Relaxed structures from a DFT study of gaseous TaCl5(NMe3); name: pentachloro(trimethylamine)tantalum

They can include metastable forms and fragments. An ion may have rearranged or come apart. Learned potentials proposed many of the starting structures.

The neutral form of TaCl5(NMe3) (3 C, 5 Cl, 9 H, 1 N and 1 Ta atoms, singlet), relaxed in ωB97X-D3(BJ):
19
pbc="F F F"
Ta 1.488 -0.216 -1.347
Cl 0.703 1.864 -2.052
Cl 2.842 0.786 0.255
Cl 3.099 -0.3 -2.946
Cl -0.111 -1.317 -2.627
Cl 2.019 -2.268 -0.387
C -0.413 -1.129 1.197
N -0.326 0.046 0.296
C -1.654 0.201 -0.356
C -0.13 1.247 1.151
H -1.236 -0.983 1.916
H 0.531 -1.249 1.741
H -0.6 -2.035 0.607
H -1.625 1.034 -1.067
H -1.916 -0.717 -0.889
H -2.414 0.403 0.416
H -1.008 1.373 1.805
H -0.012 2.136 0.521
H 0.765 1.123 1.767

The cation of TaCl5(NMe3) (3 C, 5 Cl, 9 H, 1 N and 1 Ta atoms, charge +1, doublet), relaxed in ωB97X-D3(BJ):
19
pbc="F F F"
Ta 0.296 -0.58 3.367
Cl -0.832 0.564 1.612
Cl -1.633 -1.578 3.932
Cl 0.734 1.391 4.346
Cl 1.652 -1.431 1.713
Cl 1.497 -1.751 4.897
C 1.221 0.709 -1.335
N -0.136 0.258 -1.53
C -0.433 -1.154 -1.507
C -1.188 1.223 -1.746
H 1.914 -0.139 -1.367
H 1.47 1.455 -2.107
H 1.275 1.197 -0.346
H -0.12 -1.554 -0.527
H -1.504 -1.324 -1.666
H 0.163 -1.657 -2.288
H -0.842 2.229 -1.479
H -1.466 1.197 -2.817
H -2.069 0.943 -1.15

The anion of TaCl5(NMe3) (3 C, 5 Cl, 9 H, 1 N and 1 Ta atoms, charge -1, doublet), relaxed in ωB97X-D3(BJ):
19
pbc="F F F"
Ta 1.454 -0.236 -1.332
Cl 0.811 1.981 -1.926
Cl 2.958 0.539 0.405
Cl 3.189 -0.304 -2.927
Cl -0.134 -1.126 -2.938
Cl 1.754 -2.452 -0.529
C -0.366 -1.058 1.294
N -0.351 0.055 0.326
C -1.661 0.104 -0.353
C -0.182 1.306 1.097
H -1.152 -0.883 2.053
H 0.614 -1.128 1.785
H -0.561 -2.002 0.773
H -1.657 0.915 -1.092
H -1.836 -0.838 -0.884
H -2.464 0.277 0.389
H -1.001 1.397 1.836
H -0.202 2.163 0.416
H 0.787 1.289 1.609

The neutral form of TaCl4(NMe3) (3 C, 4 Cl, 9 H, 1 N and 1 Ta atoms, doublet), relaxed in ωB97X-D3(BJ):
18
pbc="F F F"
Ta -0.209 1.417 1.451
Cl -1.958 2.205 0.164
Cl -0.401 -0.359 2.906
Cl -0.457 3.005 3.126
Cl 1.838 2.205 0.72
C 1.21 -1.105 0.046
N 0.033 -0.252 -0.238
C 0.225 0.361 -1.575
C -1.176 -1.105 -0.294
H 1.329 -1.863 -0.748
H 2.111 -0.48 0.087
H 1.077 -1.611 1.009
H 0.338 -0.432 -2.333
H -0.644 0.98 -1.826
H 1.125 0.987 -1.569
H -1.318 -1.61 0.669
H -2.053 -0.48 -0.506
H -1.069 -1.864 -1.088

The cation of TaCl4(NMe3) (3 C, 4 Cl, 9 H, 1 N and 1 Ta atoms, charge +1, singlet), relaxed in ωB97X-D3(BJ):
18
pbc="F F F"
Ta -0.01 1.473 1.404
Cl -0.877 -0.086 2.76
Cl 2.206 1.534 1.08
Cl -0.022 3.094 2.956
Cl -1.358 2.563 -0.015
C 0.844 -1.381 0.216
N 0.002 -0.225 -0.215
C 0.545 0.268 -1.516
C -1.376 -0.742 -0.469
H 0.828 -2.153 -0.568
H 1.879 -1.056 0.372
H 0.449 -1.809 1.144
H 0.53 -0.553 -2.249
H -0.071 1.092 -1.894
H 1.579 0.61 -1.388
H -1.8 -1.156 0.453
H -2.019 0.065 -0.841
H -1.33 -1.538 -1.228

The anion of TaCl4(NMe3) (3 C, 4 Cl, 9 H, 1 N and 1 Ta atoms, charge -1, triplet), relaxed in ωB97X-D3(BJ):
18
pbc="F F F"
Ta -0.648 1.724 -0.914
Cl -1.408 3.749 -1.998
Cl 1.368 2.679 -0.014
Cl -0.517 0.416 -2.929
Cl -2.569 1.482 0.512
C -0.848 -1.398 -0.07
N 0.119 -0.315 0.17
C 0.249 -0.098 1.62
C 1.427 -0.708 -0.377
H -0.51 -2.335 0.417
H -1.825 -1.106 0.336
H -0.948 -1.561 -1.151
H -0.725 0.197 2.029
H 0.596 -1.024 2.121
H 0.97 0.71 1.801
H 1.787 -1.638 0.107
H 2.149 0.1 -0.202
H 1.332 -0.871 -1.458
